Relaxed structures from a DFT study of the fcc Cu(111) / 1 atomic plane of hcp Ti(0001) / fcc Cu(111) junction

They can include metastable forms and reference structures, such as a clean host or a free molecule. Learned potentials proposed many of the starting structures, and made any amorphous part.

The stack (Cu39Ti3), relaxed in r2SCAN under constraints:
42
Lattice="5.0661 0 0 -2.533 4.3874 0 0 0 35" pbc="T T F"
Cu 0 1.462 6.5
Cu 2.533 1.462 6.5
Cu -1.267 3.656 6.5
Cu 1.267 3.656 6.5
Cu 1.267 0.731 8.562
Cu 3.8 0.731 8.562
Cu 0 2.925 8.562
Cu 2.533 2.925 8.562
Cu 0.005 0.003 10.62
Cu 2.538 0 10.613
Cu -1.258 2.199 10.612
Cu 1.269 2.198 10.613
Cu 2.542 1.468 12.641
Cu 0.01 1.482 12.681
Cu -1.245 3.655 12.681
Cu 1.265 3.655 12.681
Cu 1.273 0.735 14.69
Cu 3.806 0.736 14.695
Cu 2.541 2.929 14.695
Cu 0.01 2.93 15.594
Ti 0.002 0.002 16.871
Ti 2.535 1.465 16.868
Ti 0.004 2.928 18.125
Cu 1.273 0.736 19.058
Cu 3.799 0.737 19.056
Cu 2.537 2.923 19.056
Cu 0.008 1.489 21.051
Cu 2.541 1.467 21.108
Cu -1.24 3.65 21.051
Cu 1.258 3.651 21.053
Cu 0.005 0.003 23.119
Cu -1.259 2.198 23.136
Cu 1.268 2.198 23.136
Cu 0.005 4.386 23.136
Cu 1.269 0.732 25.185
Cu 3.802 0.732 25.185
Cu 0.002 2.926 25.185
Cu 2.535 2.926 25.185
Cu 0.002 1.464 27.247
Cu 2.535 1.464 27.247
Cu -1.264 3.657 27.247
Cu 1.269 3.657 27.247

The stack (Cu39Ti3), relaxed in r2SCAN under constraints:
42
Lattice="5.0661 0 0 -2.533 4.3874 0 0 0 35" pbc="T T F"
Cu 0 1.462 6.5
Cu 2.533 1.462 6.5
Cu -1.267 3.656 6.5
Cu 1.267 3.656 6.5
Cu 1.267 0.731 8.562
Cu 3.8 0.731 8.562
Cu 0 2.925 8.562
Cu 2.533 2.925 8.562
Cu 0.002 0.004 10.611
Cu 2.539 0.004 10.61
Cu -1.263 2.195 10.611
Cu 1.27 2.197 10.623
Cu -1.259 3.663 12.641
Cu 0.017 1.474 12.686
Cu 2.531 1.474 12.684
Cu 1.274 3.652 12.685
Cu 0.007 0.006 14.704
Cu 2.536 0.005 14.699
Cu -1.261 2.203 14.704
Cu 1.271 2.2 15.599
Ti 3.802 0.739 16.866
Ti -1.265 3.663 16.883
Ti 1.267 2.201 18.128
Cu -0.004 0.009 19.061
Cu 2.537 0.009 19.064
Cu -1.267 2.195 19.061
Cu 3.8 0.739 21.116
Cu 1.267 0.76 21.058
Cu 0.019 2.922 21.058
Cu 2.516 2.923 21.058
Cu -0.003 1.469 23.144
Cu 2.524 1.469 23.144
Cu -1.272 3.661 23.127
Cu 1.261 3.657 23.144
Cu 2.522 0.002 25.194
Cu 5.055 0.002 25.194
Cu 1.256 2.196 25.194
Cu 3.789 2.196 25.194
Cu 1.256 0.733 27.255
Cu 3.789 0.733 27.255
Cu -0.011 2.927 27.255
Cu 2.522 2.927 27.255

The stack (Cu39Ti3), relaxed in r2SCAN under constraints:
42
Lattice="5.0661 0 0 -2.533 4.3874 0 0 0 35" pbc="T T F"
Cu 0 1.462 6.5
Cu 2.533 1.462 6.5
Cu -1.267 3.656 6.5
Cu 1.267 3.656 6.5
Cu 1.267 0.731 8.562
Cu 3.8 0.731 8.562
Cu 0 2.925 8.562
Cu 2.533 2.925 8.562
Cu 0.003 0 10.611
Cu 2.537 0.004 10.628
Cu -1.266 2.199 10.611
Cu 1.273 2.199 10.611
Cu 0.008 1.47 12.638
Cu 2.541 1.491 12.695
Cu -1.276 3.654 12.695
Cu 1.294 3.653 12.696
Cu 1.268 0.742 14.691
Cu 3.809 0.742 14.689
Cu 0.006 2.928 14.691
Ti 2.539 2.934 15.625
Ti 2.538 0.01 16.869
Ti 0.007 1.473 16.885
Cu 2.539 2.936 18.153
Cu 1.275 0.741 19.047
Cu 0.006 2.939 19.047
Cu 3.803 0.741 19.052
Cu 0.006 0.002 21.065
Cu 2.54 0.012 21.108
Cu -1.27 2.211 21.065
Cu 1.282 2.211 21.064
Cu 1.266 0.743 23.138
Cu 3.802 0.742 23.139
Cu 0.001 2.933 23.138
Cu 2.534 2.935 23.126
Cu -0.004 1.47 25.186
Cu 2.529 1.47 25.186
Cu -1.271 3.664 25.186
Cu 1.262 3.664 25.186
Cu -0.004 0.008 27.248
Cu 2.529 0.008 27.248
Cu -1.271 2.201 27.248
Cu 1.262 2.201 27.248

The stack (Cu39Ti3), relaxed in r2SCAN under constraints:
42
Lattice="5.0661 0 0 -2.533 4.3874 0 0 0 35" pbc="T T F"
Cu 0 1.462 6.5
Cu 2.533 1.462 6.5
Cu -1.267 3.656 6.5
Cu 1.267 3.656 6.5
Cu 1.267 0.731 8.562
Cu 3.8 0.731 8.562
Cu 0 2.925 8.562
Cu 2.533 2.925 8.562
Cu 2.535 0.001 10.621
Cu -1.267 2.196 10.613
Cu 1.273 2.197 10.613
Cu -2.531 4.385 10.613
Cu 0.004 1.464 12.641
Cu 2.537 1.478 12.682
Cu -1.273 3.652 12.681
Cu 1.283 3.651 12.682
Cu 1.264 0.731 14.696
Cu 3.796 0.729 14.691
Cu -0.001 2.921 14.696
Cu 2.532 2.923 15.592
Ti -0.014 1.453 16.871
Ti -0.013 4.378 16.873
Ti 2.519 2.915 18.125
Cu 1.249 0.723 19.056
Cu 3.788 0.722 19.058
Cu -0.015 2.911 19.056
Cu -0.011 1.454 21.109
Cu 2.522 1.473 21.057
Cu -1.292 3.639 21.059
Cu 1.273 3.638 21.057
Cu 1.259 0.72 23.142
Cu 3.785 0.72 23.141
Cu -0.011 2.92 23.142
Cu 2.522 2.916 23.138
Cu 1.257 2.185 25.192
Cu 3.79 2.185 25.192
Cu -0.009 4.379 25.192
Cu 2.524 4.379 25.192
Cu -0.009 1.454 27.253
Cu 2.524 1.454 27.253
Cu -1.276 3.648 27.253
Cu 1.257 3.648 27.253

The stack (Cu38Ti3), relaxed in r2SCAN under constraints:
41
Lattice="5.0661 0 0 -2.533 4.3874 0 0 0 35" pbc="T T F"
Cu 0 1.462 6.5
Cu 2.533 1.462 6.5
Cu -1.267 3.656 6.5
Cu 1.267 3.656 6.5
Cu 1.267 0.731 8.562
Cu 3.8 0.731 8.562
Cu 0 2.925 8.562
Cu 2.533 2.925 8.562
Cu 2.543 0.006 10.611
Cu 5.059 0.006 10.61
Cu 1.268 2.195 10.629
Cu 3.801 2.185 10.611
Cu -1.263 3.658 12.607
Cu -0.01 1.457 12.704
Cu 2.553 1.456 12.706
Cu 1.271 3.676 12.706
Cu 1.266 0.68 14.689
Cu 2.575 2.95 14.689
Cu -0.045 2.951 14.688
Ti 3.802 0.733 16.043
Ti 1.262 2.191 16.61
Ti -1.278 3.65 17.176
Cu -0.052 1.433 18.53
Cu 2.568 1.432 18.531
Cu 1.257 3.702 18.531
Cu 1.252 0.706 20.514
Cu -0.03 2.926 20.514
Cu 2.533 2.925 20.516
Cu 3.786 0.724 20.613
Cu 1.255 2.187 22.591
Cu 3.788 2.197 22.609
Cu -0.02 4.376 22.609
Cu 2.53 4.377 22.609
Cu -0.009 1.458 24.658
Cu 2.524 1.458 24.658
Cu -1.276 3.651 24.658
Cu 1.257 3.651 24.658
Cu 1.257 0.726 26.72
Cu 3.79 0.726 26.72
Cu -0.009 2.92 26.72
Cu 2.524 2.92 26.72

The stack (Cu39Ti3), relaxed in r2SCAN under constraints:
42
Lattice="5.0661 0 0 -2.533 4.3874 0 0 0 35" pbc="T T F"
Cu 0 1.462 6.5
Cu 2.533 1.462 6.5
Cu -1.267 3.656 6.5
Cu 1.267 3.656 6.5
Cu 1.267 0.731 8.562
Cu 3.8 0.731 8.562
Cu 0 2.925 8.562
Cu 2.533 2.925 8.562
Cu 0.006 0.004 10.623
Cu 2.54 0.002 10.611
Cu -1.258 2.199 10.61
Cu 1.271 2.199 10.611
Cu 2.547 1.471 12.643
Cu 0.013 1.46 12.685
Cu -1.263 3.67 12.684
Cu 1.288 3.67 12.685
Cu 2.547 0.011 14.704
Cu -1.252 2.204 14.699
Cu 1.282 2.203 14.704
Cu 0.013 0.009 15.598
Ti 2.551 1.476 16.876
Ti 0.019 2.939 16.878
Ti 0.016 0.012 18.127
Cu 2.548 0.016 19.061
Cu -1.254 2.204 19.062
Cu 1.285 2.204 19.061
Cu 0.003 1.448 21.061
Cu 2.538 1.468 21.114
Cu -1.281 3.672 21.061
Cu 1.283 3.669 21.068
Cu 5.064 0.003 23.144
Cu -1.264 2.199 23.147
Cu 1.261 2.198 23.148
Cu -0.002 4.386 23.148
Cu 1.258 0.731 25.198
Cu 3.791 0.731 25.198
Cu -0.008 2.924 25.198
Cu 2.525 2.924 25.198
Cu -0.008 1.462 27.26
Cu 2.525 1.462 27.26
Cu -1.275 3.655 27.26
Cu 1.258 3.655 27.26

The stack (Cu40Ti3), relaxed in r2SCAN under constraints:
43
Lattice="5.0661 0 0 -2.533 4.3874 0 0 0 35" pbc="T T F"
Cu 0 1.462 6.5
Cu 2.533 1.462 6.5
Cu -1.267 3.656 6.5
Cu 1.267 3.656 6.5
Cu 1.267 0.731 8.562
Cu 3.8 0.731 8.562
Cu 0 2.925 8.562
Cu 2.533 2.925 8.562
Cu 2.542 0.006 10.615
Cu -1.263 2.197 10.616
Cu 1.266 2.196 10.615
Cu -2.527 4.385 10.614
Cu -0.001 1.442 12.674
Cu 2.527 1.486 12.678
Cu -1.234 3.664 12.675
Cu 1.276 3.661 12.68
Cu 1.274 0.733 14.79
Cu 3.692 0.735 14.766
Cu 0.067 2.829 14.752
Cu 2.596 3.028 14.762
Ti -0.285 0.58 17.016
Ti 1.983 2.122 17.016
Ti -0.365 3.79 17.015
Cu 1.276 0.721 19.242
Cu 3.694 0.719 19.267
Cu 0.067 2.815 19.275
Cu 2.599 3.014 19.272
Cu 0.001 1.428 21.356
Cu 2.529 1.472 21.355
Cu -1.231 3.65 21.356
Cu 1.278 3.645 21.351
Cu 1.268 2.18 23.417
Cu 3.806 2.181 23.416
Cu 0.011 4.377 23.417
Cu 2.541 4.369 23.417
Cu 1.269 0.715 25.47
Cu 3.802 0.715 25.47
Cu 0.002 2.908 25.47
Cu 2.536 2.908 25.47
Cu 0.002 1.446 27.532
Cu 2.536 1.446 27.532
Cu -1.264 3.64 27.532
Cu 1.269 3.64 27.532

The stack (Cu39Ti3, net moment 3.6 μB), relaxed in r2SCAN under constraints:
42
Lattice="5.0661 0 0 -2.533 4.3874 0 0 0 35" pbc="T T F"
Cu 0 1.462 6.5
Cu 2.533 1.462 6.5
Cu -1.267 3.656 6.5
Cu 1.267 3.656 6.5
Cu 1.267 0.731 8.562
Cu 3.8 0.731 8.562
Cu 0 2.925 8.562
Cu 2.533 2.925 8.562
Cu 0.004 0.002 10.621
Cu 2.538 0 10.611
Cu -1.258 2.198 10.61
Cu 1.269 2.197 10.611
Cu 2.542 1.468 12.639
Cu 0.009 1.482 12.679
Cu -1.245 3.654 12.679
Cu 1.263 3.654 12.681
Cu 1.274 0.735 14.682
Cu 3.807 0.736 14.689
Cu 2.542 2.929 14.689
Cu 0.009 2.93 15.533
Ti 0.009 0.005 16.884
Ti 2.535 1.463 16.881
Ti 0.006 2.928 18.113
Cu 1.277 0.737 19.085
Cu 3.802 0.737 19.084
Cu 2.539 2.923 19.084
Cu 0.01 1.491 21.08
Cu 2.543 1.468 21.138
Cu -1.237 3.651 21.08
Cu 1.26 3.652 21.082
Cu 0.008 0.004 23.144
Cu 2.54 0 23.163
Cu -1.256 2.199 23.163
Cu 1.27 2.2 23.163
Cu 1.271 0.734 25.21
Cu 3.804 0.734 25.21
Cu 0.004 2.927 25.21
Cu 2.537 2.927 25.21
Cu 0.004 1.465 27.272
Cu 2.537 1.465 27.272
Cu -1.262 3.658 27.272
Cu 1.271 3.658 27.272

One of the parted halves (Cu20), relaxed in r2SCAN with the first 8 atoms held:
20
Lattice="5.0661 0 0 -2.533 4.3874 0 0 0 35" pbc="T T F"
Cu 0 1.462 6.5
Cu 2.533 1.462 6.5
Cu -1.267 3.656 6.5
Cu 1.267 3.656 6.5
Cu 1.267 0.731 8.562
Cu 3.8 0.731 8.562
Cu 0 2.925 8.562
Cu 2.533 2.925 8.562
Cu 0.004 0.002 10.619
Cu 2.537 0.002 10.618
Cu -1.262 2.196 10.618
Cu 1.271 2.196 10.618
Cu 0.009 1.467 12.676
Cu 2.541 1.467 12.676
Cu -1.257 3.66 12.676
Cu 1.276 3.662 12.676
Cu 1.271 0.733 14.718
Cu 3.804 0.733 14.719
Cu 0.004 2.927 14.718
Cu 2.537 2.927 14.718

One of the parted halves (Cu19Ti3), relaxed in r2SCAN with the first 8 atoms held:
22
Lattice="5.0661 0 0 -2.533 4.3874 0 0 0 35" pbc="T T F"
Cu 1.271 0.734 25.21
Cu 3.804 0.734 25.21
Cu 0.004 2.927 25.21
Cu 2.537 2.927 25.21
Cu 0.004 1.465 27.272
Cu 2.537 1.465 27.272
Cu -1.262 3.658 27.272
Cu 1.271 3.658 27.272
Ti 0.008 0.116 16.949
Ti 2.531 1.359 16.938
Ti 0.003 2.934 17.892
Cu 2.536 2.929 19.043
Cu 1.271 0.741 19.097
Cu 3.801 0.741 19.093
Cu 0.009 1.487 21.092
Cu 2.542 1.472 21.132
Cu -1.243 3.649 21.074
Cu 1.263 3.651 21.077
Cu 0.006 0.002 23.146
Cu -1.258 2.199 23.163
Cu 1.27 2.199 23.163
Cu 0.006 4.386 23.158

One of the parted halves (Cu19Ti3, net moment 0.9 μB), relaxed in r2SCAN with the first 8 atoms held:
22
Lattice="5.0661 0 0 -2.533 4.3874 0 0 0 35" pbc="T T F"
Cu 1.271 0.734 25.21
Cu 3.804 0.734 25.21
Cu 0.004 2.927 25.21
Cu 2.537 2.927 25.21
Cu 0.004 1.465 27.272
Cu 2.537 1.465 27.272
Cu -1.262 3.658 27.272
Cu 1.271 3.658 27.272
Ti 0.007 0.002 16.903
Ti 2.54 1.465 16.891
Ti 0.008 2.929 18.025
Cu 1.277 0.736 19.075
Cu 3.804 0.736 19.075
Cu 2.541 2.925 19.075
Cu 0.011 1.487 21.08
Cu 2.544 1.468 21.133
Cu -1.239 3.653 21.08
Cu 1.263 3.654 21.082
Cu 0.008 0.004 23.146
Cu 2.54 0 23.161
Cu -1.256 2.199 23.161
Cu 1.27 2.199 23.161

One of the parted halves (Cu20Ti3), relaxed in r2SCAN with the first 8 atoms held:
23
Lattice="5.0661 0 0 -2.533 4.3874 0 0 0 35" pbc="T T F"
Cu 0 1.462 6.5
Cu 2.533 1.462 6.5
Cu -1.267 3.656 6.5
Cu 1.267 3.656 6.5
Cu 1.267 0.731 8.562
Cu 3.8 0.731 8.562
Cu 0 2.925 8.562
Cu 2.533 2.925 8.562
Cu 2.533 0.006 10.612
Cu -1.257 2.196 10.613
Cu 1.271 2.195 10.618
Cu 2.534 4.384 10.614
Cu 0.018 1.437 12.677
Cu 2.56 1.487 12.678
Cu -1.257 3.659 12.682
Cu 1.245 3.666 12.674
Cu 1.396 0.726 14.768
Cu 3.804 0.736 14.791
Cu -0.054 2.82 14.761
Cu 2.478 3.037 14.757
Ti 0.3 0.9 16.998
Ti 2.904 2.054 16.995
Ti 0.572 3.723 16.995

One of the parted halves (Cu20Ti3, net moment 2.8 μB), relaxed in r2SCAN with the first 8 atoms held:
23
Lattice="5.0661 0 0 -2.533 4.3874 0 0 0 35" pbc="T T F"
Cu 0 1.462 6.5
Cu 2.533 1.462 6.5
Cu -1.267 3.656 6.5
Cu 1.267 3.656 6.5
Cu 1.267 0.731 8.562
Cu 3.8 0.731 8.562
Cu 0 2.925 8.562
Cu 2.533 2.925 8.562
Cu 2.534 0.007 10.612
Cu -1.256 2.197 10.614
Cu 1.272 2.195 10.618
Cu -2.531 4.385 10.614
Cu 0.02 1.44 12.677
Cu 2.561 1.487 12.676
Cu -1.255 3.661 12.679
Cu 1.247 3.667 12.672
Cu 1.395 0.73 14.768
Cu 3.808 0.734 14.795
Cu -0.051 2.825 14.763
Cu 2.483 3.033 14.75
Ti 0.309 0.874 17.008
Ti 2.909 2.072 16.997
Ti 0.555 3.726 17.005

One of the parted halves (Cu20), relaxed in r2SCAN with the first 8 atoms held:
20
Lattice="5.0661 0 0 -2.533 4.3874 0 0 0 35" pbc="T T F"
Cu 1.271 0.734 25.21
Cu 3.804 0.734 25.21
Cu 0.004 2.927 25.21
Cu 2.537 2.927 25.21
Cu 0.004 1.465 27.272
Cu 2.537 1.465 27.272
Cu -1.262 3.658 27.272
Cu 1.271 3.658 27.272
Cu 1.273 0.736 19.054
Cu 3.807 0.736 19.054
Cu 0.007 2.929 19.054
Cu 2.54 2.929 19.054
Cu 0.013 1.471 21.096
Cu 2.546 1.47 21.096
Cu -1.255 3.663 21.096
Cu 1.279 3.664 21.096
Cu 0.008 0.005 23.154
Cu 2.541 0.005 23.153
Cu -1.258 2.198 23.154
Cu 1.275 2.199 23.153
